Relaxed surfaces of Cu2NiO3 (Pmmn)

Miller indices refer to the conventional cell with roughly a = 4.0 Å, b = 9.3 Å, c = 3.1 Å. A slab's termination, or an adsorbate's site, needn't be the most stable one. Unless it was free, the lattice is the bulk crystal's, which may come from another functional.

A (001) slab (24 Cu, 12 Ni and 36 O atoms), relaxed in HSE06+D4 with the first 36 atoms held:
72
Lattice="7.9747 0 0 0 9.3388 0 0 0 24.3933" pbc="T T F"
Ni 1.018 2.335 6.055
O 3.007 2.335 6.072
Ni 5.006 2.335 6.055
O 6.994 2.335 6.072
Cu 3.002 0.811 7.281
Cu 6.989 0.811 7.281
Cu 3.002 3.859 7.281
Cu 6.989 3.859 7.281
O 1.004 0.908 7.426
O 4.991 0.908 7.426
O 1.004 3.762 7.426
O 4.991 3.762 7.426
Cu 1.005 5.483 8.337
Cu 4.992 5.483 8.337
Cu 1.005 8.526 8.337
Cu 4.992 8.526 8.337
O 2.997 5.428 8.351
O 6.984 5.428 8.351
O 2.997 8.58 8.351
O 6.984 8.58 8.351
Ni 1.001 2.335 9.016
Ni 4.988 2.335 9.016
O 3 2.335 9.249
O 6.988 2.335 9.249
O 1.01 7.004 9.452
O 4.997 7.004 9.452
Ni 3.011 7.004 9.774
Ni 6.998 7.004 9.774
Cu 3.004 0.777 10.367
Cu 6.992 0.777 10.367
Cu 3.004 3.893 10.367
Cu 6.992 3.893 10.367
O 1.009 0.928 10.579
O 4.997 0.928 10.579
O 1.009 3.741 10.579
O 4.997 3.741 10.579
O 3.002 5.577 11.327
O 6.989 5.577 11.327
O 3.002 8.431 11.327
O 6.989 8.431 11.327
Cu 1.008 5.439 11.533
Cu 4.995 5.439 11.533
Cu 1.008 8.57 11.533
Cu 4.995 8.57 11.533
Ni 1.003 2.335 12.118
Ni 4.99 2.335 12.118
O 3.001 2.335 12.426
O 6.989 2.335 12.426
O 1.008 7.004 12.653
O 4.996 7.004 12.653
Ni 3.005 7.004 12.861
Ni 6.992 7.004 12.861
O 1.01 0.736 13.525
O 4.998 0.736 13.525
Cu 3.001 0.799 13.521
Cu 6.989 0.799 13.521
O 1.01 3.933 13.525
Cu 3.001 3.87 13.521
O 4.998 3.933 13.525
Cu 6.989 3.87 13.521
O 3.004 5.57 14.481
O 6.991 5.57 14.481
O 3.004 8.438 14.481
O 6.991 8.438 14.481
Cu 1.006 5.486 14.591
Cu 4.994 5.486 14.591
Cu 1.006 8.523 14.591
Cu 4.994 8.523 14.591
O 1.002 7.004 15.829
Ni 2.991 7.004 15.842
O 4.989 7.004 15.829
Ni 6.978 7.004 15.842
